Relaxed point defects in Tl4Sn5S12 (P-1)

Each is one defect in a periodic cell, named by the atoms that it adds and removes. Nearby atoms may have rearranged, and its site needn't be the most stable one. Unless it was free, the lattice is the bulk crystal's, which may come from another functional.

Tl in place of one S atom (S47Sn20Tl17, charge -3), relaxed in r2SCAN+rVV10:
84
Lattice="-3.7258 -8.8781 -0.0158 -10.971 8.8796 -0.0128 0.0303 4.7343 -16.3965" pbc="T T T"
S -11.921 6.218 -16.344
S -2.736 3.315 -16.202
S -4.675 -2.66 -16.068
S -8.215 6.112 -16.103
S -4.652 6.139 -16.101
Sn -10.094 7.71 -15.585
Sn -6.489 -1.119 -15.461
Sn -6.434 7.77 -15.436
Sn -2.856 -0.766 -15.13
S -8.318 0.576 -14.947
S -8.254 9.456 -14.872
S -11.56 9.596 -14.87
S -5 0.795 -14.595
Tl -11.885 4.352 -14.162
Tl -8.056 3.77 -14.08
Tl -0.703 3.879 -14.137
Tl -4.509 4.066 -13.966
S -9.985 6.682 -13.183
S -6.394 -2.171 -13.086
S -6.604 6.847 -12.984
S -2.879 -1.896 -12.825
Sn -8.318 -1.349 -11.933
S -8.177 1.052 -11.873
Sn -11.757 7.69 -11.932
S -11.525 10.077 -11.902
Tl -5.067 0.642 -11.624
Tl -8.369 10.03 -11.643
S -2.464 3.878 -11.053
S -6.306 3.595 -10.993
S -9.871 3.752 -11.032
S -13.635 3.894 -11.009
Tl -7.98 6.125 -10.092
Tl -4.444 -2.667 -10
Sn -0.909 2.3 -9.669
Sn -4.425 4.312 -9.727
Sn -11.742 4.491 -9.706
S -8.245 -2.116 -9.647
Sn -8.305 2.169 -9.623
S -11.536 6.926 -9.642
S -2.941 0.928 -9.146
S -10.318 0.813 -8.984
S -10.016 9.87 -8.637
S -6.478 0.833 -8.545
S -4.574 -4.915 -7.861
S -8.186 3.877 -7.842
S -4.322 3.954 -7.376
S -11.699 4.065 -7.361
S -2.941 -1.901 -6.987
Sn -2.856 0.538 -6.801
Sn -13.71 2.629 -6.807
Sn -6.329 2.573 -6.787
S -6.597 6.856 -6.771
Sn -10.2 0.422 -6.637
Tl -10.298 7.506 -6.565
Tl -6.513 -1.344 -6.286
S -0.949 1.136 -5.5
S -8.29 1.009 -5.365
S -4.753 1.035 -5.414
S -12.101 1.15 -5.341
Sn -2.803 -2.583 -4.678
Tl -9.791 3.915 -4.715
S -3.093 -4.983 -4.624
Tl -6.22 -4.708 -4.582
S -6.59 3.649 -4.545
Sn -6.382 6.028 -4.52
S -11.585 6.615 -3.867
S -8.134 -2.154 -3.399
S -4.662 -1.863 -3.407
S -8.291 6.783 -3.288
Tl -10.258 8.985 -2.915
Tl -6.465 0.773 -2.398
Tl -10.197 0.555 -2.258
Tl -2.719 0.521 -2.014
Tl -3.048 -5.797 -1.784
S -6.638 -5.039 -1.576
S -9.882 3.926 -1.605
S -6.444 4.046 -1.489
Sn -8.277 -3.211 -1.01
Sn -11.993 5.674 -0.968
Sn -8.245 5.735 -0.888
Sn -4.527 -3.064 -0.758
S -6.529 -1.526 -0.367
S -10.107 7.347 -0.425
S -10.084 -1.591 -0.205

Tl in place of one S atom (S47Sn20Tl17, charge +2, atomic moments summing to 0.6 μB), relaxed in r2SCAN+rVV10:
84
Lattice="-3.7258 -8.8781 -0.0158 -10.971 8.8796 -0.0128 0.0303 4.7343 -16.3965" pbc="T T T"
S -11.913 6.186 -16.28
S -4.568 6.198 -16.209
S -4.569 -2.716 -16.135
S -8.17 6.166 -16.14
Sn -6.418 -1.156 -15.498
Sn -2.754 -1.093 -15.472
Sn -10.043 7.721 -15.543
Sn -6.377 7.792 -15.418
S -11.848 9.464 -14.987
S -8.212 0.591 -14.945
S -4.626 0.604 -14.863
S -8.258 9.493 -14.88
Tl -0.827 3.762 -14.058
Tl -8.18 3.866 -13.992
Tl -11.909 4.207 -14.049
Tl -4.573 4.171 -14.004
S -9.949 6.645 -13.18
S -6.371 -2.226 -13.132
S -2.856 -2.076 -13.064
S -6.521 6.838 -13.005
Sn -11.826 7.529 -11.983
S -11.483 9.896 -11.961
Sn -8.25 -1.319 -11.924
S -8.044 1.064 -11.884
Tl -8.309 9.723 -11.737
Tl -4.844 0.961 -11.534
S -2.579 3.572 -11.073
S -9.94 3.663 -11.011
S -6.366 3.7 -10.971
S -13.779 3.757 -10.982
Tl -4.74 -2.75 -10.594
Tl -8.089 6.078 -10.009
Sn -0.793 2.1 -9.737
Sn -11.831 4.29 -9.694
Sn -4.439 4.335 -9.75
S -11.675 6.761 -9.675
S -8.061 -2.114 -9.63
Sn -8.319 2.103 -9.615
S -10.314 0.727 -9.019
S -2.77 0.675 -8.968
S -6.414 0.839 -8.593
S -9.938 9.806 -8.542
S -4.803 -5.163 -7.783
S -8.272 3.761 -7.786
Tl -3.072 -2.075 -7.72
S -4.43 3.9 -7.34
S -12.051 4.239 -7.317
Sn -2.819 1.879 -6.883
Sn -10.217 0.29 -6.691
Sn -6.497 2.398 -6.654
S -6.597 6.726 -6.738
Tl -6.636 -1.398 -6.551
Sn -13.816 2.475 -6.632
Tl -10.185 7.536 -6.335
S -4.643 0.944 -5.533
S -8.271 0.837 -5.396
S -1.024 1.031 -5.439
S -12.052 1.059 -5.323
Tl -9.907 3.795 -4.798
Sn -2.758 -2.694 -4.575
S -3.075 -5.104 -4.492
S -6.689 3.591 -4.459
Tl -6.194 -4.424 -4.432
Sn -6.472 5.975 -4.438
S -8.189 -2.152 -3.364
S -4.689 -1.997 -3.258
S -11.771 6.828 -3.333
S -8.335 6.885 -3.238
Tl -13.862 0.84 -2.467
Tl -10.092 0.467 -2.377
Tl -2.778 0.546 -2.443
Tl -6.429 0.83 -2.443
S -10.022 4.066 -1.551
S -6.406 -4.819 -1.515
S -2.809 -4.796 -1.451
S -6.417 4.082 -1.421
Sn -8.283 -3.11 -0.951
Sn -11.897 5.769 -0.987
Sn -4.595 -3.053 -0.855
Sn -8.23 5.826 -0.89
S -6.469 -1.489 -0.279
S -10.091 7.395 -0.273
S -2.737 -1.507 -0.164
S -10.083 -1.521 -0.146

Tl in place of one S atom (S47Sn20Tl17, charge -2, atomic moments summing to 0.6 μB), relaxed in r2SCAN+rVV10:
84
Lattice="-3.7258 -8.8781 -0.0158 -10.971 8.8796 -0.0128 0.0303 4.7343 -16.3965" pbc="T T T"
S -2.714 3.41 -16.321
S -11.967 6.21 -16.289
S -4.621 -2.658 -16.075
S -8.225 6.124 -16.098
S -4.656 6.171 -16.118
Sn -10.114 7.713 -15.585
Sn -6.484 -1.112 -15.491
Sn -6.45 7.786 -15.401
Sn -2.871 -0.978 -15.098
S -8.302 0.606 -14.941
S -11.791 9.514 -14.95
S -8.313 9.491 -14.87
S -4.831 0.703 -14.661
Tl -0.73 3.818 -14.149
Tl -11.849 4.286 -14.079
Tl -8.059 3.852 -14.026
Tl -4.503 4.072 -14.02
S -9.981 6.681 -13.185
S -6.391 -2.16 -13.113
S -6.61 6.891 -12.957
S -2.862 -2.008 -12.813
Sn -8.296 -1.335 -11.929
S -8.149 1.068 -11.859
Sn -11.756 7.659 -11.912
S -11.522 10.04 -11.926
Tl -5.056 0.736 -11.609
Tl -8.374 9.938 -11.597
S -2.46 3.862 -11.065
S -6.315 3.636 -10.973
S -13.631 3.836 -11.002
S -9.865 3.761 -11.005
Tl -4.464 -2.691 -9.999
Tl -7.966 6.129 -10.022
Sn -0.899 2.289 -9.688
Sn -4.412 4.342 -9.738
Sn -11.753 4.463 -9.686
S -8.204 -2.088 -9.636
Sn -8.314 2.178 -9.599
S -11.598 6.905 -9.621
S -2.941 0.938 -9.153
S -10.32 0.823 -8.958
S -10.025 9.843 -8.633
S -6.474 0.854 -8.526
S -4.572 -4.939 -7.857
S -8.19 3.879 -7.803
S -4.315 3.986 -7.383
S -11.714 4.056 -7.337
S -2.993 -1.898 -6.981
Sn -2.855 0.535 -6.814
Sn -13.715 2.607 -6.808
Sn -6.301 2.596 -6.777
S -6.6 6.867 -6.751
Sn -10.202 0.43 -6.613
Tl -10.214 7.479 -6.54
Tl -6.531 -1.324 -6.266
S -0.952 1.133 -5.499
S -4.729 1.064 -5.403
S -8.299 1.027 -5.335
S -12.108 1.158 -5.321
Tl -9.748 3.865 -4.767
Tl -6.271 -4.815 -4.662
Sn -2.804 -2.576 -4.682
S -3.139 -4.966 -4.63
S -6.563 3.655 -4.518
Sn -6.375 6.035 -4.501
S -11.565 6.618 -3.899
S -8.127 -2.138 -3.383
S -4.63 -1.788 -3.393
S -8.296 6.789 -3.281
Tl -10.269 9.011 -2.867
Tl -6.518 0.809 -2.367
Tl -10.232 0.528 -2.309
Tl -2.758 0.571 -2.181
Tl -2.964 -5.726 -1.866
S -6.604 -5.004 -1.57
S -9.905 3.917 -1.599
S -6.445 4.058 -1.449
Sn -11.996 5.7 -1.082
Sn -8.268 -3.179 -0.993
Sn -8.252 5.743 -0.887
Sn -4.479 -3.029 -0.841
S -10.134 7.322 -0.4
S -6.479 -1.539 -0.343
S -10.1 -1.575 -0.195

Sn in place of one S atom (S47Sn21Tl16, charge -2), relaxed in r2SCAN+rVV10:
84
Lattice="-3.7258 -8.8781 -0.0158 -10.971 8.8796 -0.0128 0.0303 4.7343 -16.3965" pbc="T T T"
S -2.748 3.29 -16.366
S -4.689 -2.641 -16.23
S -8.22 6.124 -16.117
S -4.665 6.171 -16.138
Sn -10.084 7.748 -15.616
Sn -6.504 -1.1 -15.519
Sn -6.452 7.79 -15.44
S -8.323 0.599 -14.961
Sn -2.859 -0.462 -14.904
S -8.274 9.489 -14.879
S -11.612 9.623 -14.823
S -4.966 0.838 -14.57
Tl -0.799 3.887 -14.215
Tl -12.005 4.376 -14.177
Tl -8.09 3.832 -14.056
Tl -4.497 4.066 -14.051
S -10.023 6.644 -13.251
S -6.374 -2.173 -13.159
S -6.589 6.856 -13.012
S -2.853 -1.85 -12.828
Sn -8.289 -1.36 -11.964
S -8.143 1.044 -11.895
Sn -11.701 7.697 -11.904
S -11.496 10.083 -11.852
Tl -8.332 10.058 -11.635
Tl -5.08 0.686 -11.528
S -6.286 3.598 -11.022
S -9.872 3.739 -11.036
S -13.63 3.927 -10.978
S -2.431 3.869 -11.026
Tl -7.944 6.12 -10.062
Tl -4.447 -2.668 -9.92
S -8.213 -2.107 -9.671
Sn -4.414 4.318 -9.738
Sn -11.727 4.472 -9.674
Sn -8.299 2.15 -9.64
Sn -0.909 2.294 -9.607
S -11.474 6.908 -9.63
S -2.918 0.878 -9.11
S -10.314 0.794 -9.01
S -6.48 0.815 -8.553
S -10.016 9.876 -8.565
S -8.179 3.868 -7.868
S -4.564 -4.914 -7.797
S -4.323 3.935 -7.39
S -11.685 4.047 -7.331
S -2.87 -1.969 -6.924
Sn -2.869 0.479 -6.765
Sn -6.332 2.556 -6.793
S -6.563 6.822 -6.794
Sn -10.201 0.386 -6.668
Sn -13.704 2.63 -6.727
Tl -10.314 7.498 -6.537
Tl -6.556 -1.388 -6.321
S -0.981 1.117 -5.459
S -8.291 1.008 -5.405
S -4.785 0.985 -5.418
S -12.082 1.098 -5.338
Tl -9.756 3.882 -4.741
Tl -6.175 -4.808 -4.633
Sn -2.814 -2.708 -4.623
S -3.029 -5.104 -4.469
S -6.577 3.639 -4.546
Sn -6.401 6.022 -4.529
S -11.652 6.655 -3.734
S -8.156 -2.144 -3.409
S -4.725 -1.93 -3.443
S -8.296 6.811 -3.3
Tl -10.274 9.093 -2.958
Tl -10.142 0.532 -2.355
Tl -6.491 0.795 -2.406
Tl -2.798 0.541 -2.131
S -6.677 -4.988 -1.591
S -9.87 3.946 -1.615
S -6.46 4.088 -1.479
Sn -2.903 -5.94 -1.235
Sn -11.995 5.681 -1.094
Sn -8.305 -3.155 -1.017
Sn -4.568 -3.097 -0.955
Sn -8.265 5.781 -0.906
S -6.501 -1.535 -0.382
S -10.152 7.355 -0.447
S -10.112 -1.549 -0.201
S -11.925 1.491 -0.073

Sn in place of one S atom (S47Sn21Tl16, charge -1, atomic moments summing to 0.7 μB), loosely relaxed in r2SCAN+rVV10:
84
Lattice="-3.7258 -8.8781 -0.0158 -10.971 8.8796 -0.0128 0.0303 4.7343 -16.3965" pbc="T T T"
S -4.714 -2.707 -16.177
S -4.623 6.227 -16.173
S -8.199 6.151 -16.105
Sn -10.077 7.754 -15.624
Sn -6.474 -1.088 -15.477
Sn -6.428 7.818 -15.429
Sn -2.863 -0.476 -14.903
S -8.285 0.632 -14.941
S -8.273 9.507 -14.881
S -11.651 9.611 -14.851
S -4.917 0.875 -14.595
Tl -0.812 3.853 -14.152
Tl -12.017 4.39 -14.155
Tl -8.132 3.886 -13.961
Tl -4.499 4.18 -13.996
S -10.025 6.66 -13.253
S -6.362 -2.145 -13.119
S -6.567 6.862 -13.009
S -2.864 -1.883 -12.861
Sn -8.283 -1.325 -11.939
S -8.147 1.075 -11.88
Sn -11.73 7.679 -11.905
S -11.526 10.062 -11.858
Tl -8.374 10.015 -11.614
Tl -5.07 0.789 -11.475
S -6.305 3.633 -11.009
S -9.892 3.752 -11.033
S -2.462 3.831 -11.021
S -13.664 3.893 -10.994
Tl -4.457 -2.691 -9.972
Tl -7.954 6.131 -10.046
S -8.214 -2.102 -9.656
Sn -4.427 4.328 -9.728
Sn -11.762 4.478 -9.701
Sn -8.34 2.155 -9.623
Sn -0.937 2.261 -9.605
S -11.57 6.915 -9.624
S -2.935 0.841 -9.102
S -10.337 0.783 -9.011
S -6.491 0.823 -8.573
S -10.018 9.867 -8.592
S -8.177 3.868 -7.856
S -4.58 -4.936 -7.805
S -4.334 3.935 -7.387
S -11.693 4.053 -7.354
S -2.973 -2.019 -6.916
Sn -2.879 0.414 -6.764
Sn -6.331 2.545 -6.794
Sn -13.687 2.629 -6.762
S -6.551 6.813 -6.78
Sn -10.202 0.377 -6.673
Tl -10.246 7.494 -6.558
Tl -6.593 -1.4 -6.359
S -0.983 1.084 -5.483
S -8.285 1.001 -5.421
S -4.782 0.974 -5.409
S -12.088 1.093 -5.356
Tl -6.17 -5.032 -4.777
Tl -9.745 3.848 -4.817
Sn -2.806 -2.746 -4.62
S -3.044 -5.135 -4.482
S -6.571 3.628 -4.542
Sn -6.366 6.009 -4.513
S -11.612 6.603 -3.787
S -8.12 -2.15 -3.392
S -4.645 -1.927 -3.326
S -8.267 6.824 -3.298
Tl -10.277 9.049 -2.971
Tl -6.534 0.856 -2.455
Tl -10.135 0.514 -2.402
Tl -2.78 0.577 -2.179
S -9.812 3.952 -1.625
S -6.474 -4.847 -1.522
S -6.397 4.096 -1.469
Sn -2.92 -6.053 -1.221
Sn -11.959 5.622 -1.169
Sn -8.298 -3.108 -0.981
Sn -4.637 -2.947 -0.878
Sn -8.233 5.805 -0.905
S -10.17 7.326 -0.445
S -6.535 -1.436 -0.329
S -10.111 -1.514 -0.174
S -11.925 1.486 -0.123
S -2.785 -1.454 -0.039

Sn in place of one Tl atom (S48Sn21Tl15, charge +3), loosely relaxed in r2SCAN+rVV10:
84
Lattice="-3.7258 -8.8781 -0.0158 -10.971 8.8796 -0.0128 0.0303 4.7343 -16.3965" pbc="T T T"
S -11.956 6.248 -16.279
S -4.587 -2.664 -16.191
S -8.249 6.232 -16.218
S -4.611 6.29 -16.155
Sn -10.103 7.801 -15.558
Sn -6.406 -1.149 -15.461
Sn -2.79 -1.051 -15.461
Sn -6.496 7.777 -15.357
S -11.9 9.533 -14.994
S -8.293 9.555 -14.862
S -4.662 0.657 -14.844
S -8.307 0.583 -14.558
Tl -0.803 3.848 -14.057
Tl -8.209 4.033 -14.071
Tl -4.517 4.054 -14.082
Tl -11.928 4.269 -14.062
S -9.973 6.785 -13.183
S -6.294 -2.284 -13.149
S -2.9 -2.029 -13.062
S -6.614 6.651 -13.054
S -8.288 0.799 -12.523
Sn -8.288 -1.619 -12.032
Sn -11.881 7.583 -11.962
S -11.718 9.991 -11.911
Tl -4.902 0.418 -11.669
Tl -8.539 9.588 -11.733
S -6.293 3.491 -11.065
S -9.718 3.81 -11.096
S -13.629 3.798 -10.982
S -2.397 3.848 -10.922
Sn -4.296 -3.365 -9.884
Tl -7.981 6.345 -9.9
Sn -11.649 4.39 -9.754
S -8.295 -2.14 -9.701
Sn -4.472 4.263 -9.687
S -11.669 6.831 -9.675
Sn -1.022 1.928 -9.572
Sn -8.237 2.506 -9.511
S -10.192 0.946 -9.183
S -3.069 0.707 -9.048
S -6.552 0.929 -8.617
S -10.013 9.711 -8.599
S -4.554 -5.079 -7.908
S -8.083 4.11 -7.732
S -4.301 3.894 -7.352
S -11.6 3.961 -7.414
S -2.931 -2.144 -6.784
Sn -10.13 0.454 -6.827
Sn -13.552 2.536 -6.822
S -6.373 6.883 -6.842
Sn -2.913 0.298 -6.693
Sn -6.337 2.554 -6.694
Tl -6.656 -1.424 -6.505
Tl -10.283 7.462 -6.393
S -12.075 0.924 -5.479
S -1.004 1.038 -5.487
S -4.844 0.892 -5.389
S -8.311 1.165 -5.446
Tl -9.709 3.929 -4.775
Tl -6.136 -5.139 -4.733
S -2.94 -5.289 -4.559
Sn -6.451 6.114 -4.555
Sn -2.84 -2.891 -4.489
S -6.469 3.726 -4.45
S -8.177 -1.91 -3.507
S -11.848 6.81 -3.382
S -4.753 -2.058 -3.287
S -8.342 6.888 -3.295
Tl -2.813 0.453 -2.469
Tl -10.206 0.619 -2.517
Tl -13.884 0.848 -2.52
Tl -6.461 0.997 -2.453
S -10.043 4.102 -1.561
S -2.852 -4.758 -1.463
S -6.548 -4.7 -1.418
S -6.319 4.203 -1.313
Sn -8.285 -2.822 -1.223
Sn -11.92 5.81 -1.019
Sn -4.64 -3.018 -0.908
Sn -8.241 5.867 -0.913
S -6.477 -1.398 -0.27
S -10.104 7.431 -0.32
S -2.773 -1.476 -0.181
S -10.101 -1.429 -0.212

Sn in place of one Tl atom (S48Sn21Tl15, charge +1), loosely relaxed in r2SCAN+rVV10:
84
Lattice="-3.7258 -8.8781 -0.0158 -10.971 8.8796 -0.0128 0.0303 4.7343 -16.3965" pbc="T T T"
S -4.584 -2.665 -16.153
S -11.927 6.249 -16.249
S -4.588 6.241 -16.243
S -8.208 6.213 -16.132
Sn -6.443 -1.1 -15.524
Sn -10.057 7.796 -15.532
Sn -2.777 -1.044 -15.441
Sn -6.399 7.835 -15.444
S -8.247 0.642 -14.978
S -11.868 9.524 -14.974
S -4.638 0.665 -14.88
S -8.255 9.557 -14.879
Tl -0.82 3.911 -14.055
Tl -8.15 3.898 -14.007
Tl -4.521 4.244 -14.007
Tl -11.887 4.259 -14.032
S -6.342 -2.129 -13.155
S -2.887 -2.035 -13.06
S -9.957 6.803 -13.136
S -6.512 6.856 -13.052
Sn -8.247 -1.294 -11.951
S -8.073 1.099 -11.901
Sn -11.885 7.602 -11.949
S -11.731 10.011 -11.899
Tl -8.517 9.634 -11.698
Tl -4.983 0.756 -11.618
S -9.832 3.759 -11.072
S -6.221 3.653 -11.05
S -13.665 3.817 -10.958
S -2.366 3.908 -10.931
Tl -7.938 6.106 -10.027
Sn -4.295 -3.3 -9.899
S -8.159 -2.035 -9.655
Sn -11.682 4.419 -9.728
Sn -4.432 4.407 -9.704
S -11.757 6.86 -9.651
Sn -1.038 1.998 -9.575
Sn -8.334 2.131 -9.624
S -10.365 0.81 -9.046
S -3.07 0.76 -9.03
S -6.485 0.834 -8.565
S -10.068 9.743 -8.573
S -4.577 -5.01 -7.903
S -8.166 3.884 -7.887
S -4.306 3.93 -7.378
S -11.666 3.989 -7.384
S -2.899 -2.086 -6.77
Sn -13.619 2.558 -6.789
Sn -6.328 2.566 -6.8
S -6.52 6.792 -6.776
Sn -10.221 0.355 -6.711
Sn -2.916 0.359 -6.673
Tl -6.667 -1.395 -6.389
Tl -10.283 7.474 -6.35
S -1.009 1.088 -5.454
S -12.145 0.966 -5.393
S -8.348 1.047 -5.423
S -4.829 0.96 -5.365
Tl -9.707 3.813 -4.821
Tl -6.18 -4.998 -4.728
S -3.006 -5.233 -4.544
Sn -2.814 -2.844 -4.479
S -6.583 3.648 -4.535
Sn -6.433 6.038 -4.485
S -8.182 -2.082 -3.369
S -11.805 6.802 -3.38
S -4.722 -2.015 -3.275
S -8.336 6.879 -3.279
Tl -13.852 0.858 -2.459
Tl -10.133 0.504 -2.433
Tl -2.79 0.501 -2.418
Tl -6.519 0.852 -2.437
S -10.048 4.093 -1.554
S -6.424 -4.793 -1.547
S -2.81 -4.764 -1.458
S -6.44 4.118 -1.454
Sn -8.284 -3.073 -0.992
Sn -11.903 5.804 -1
Sn -4.622 -3.031 -0.9
Sn -8.247 5.856 -0.91
S -6.475 -1.453 -0.289
S -10.101 7.434 -0.298
S -10.1 -1.485 -0.186
S -2.746 -1.488 -0.182
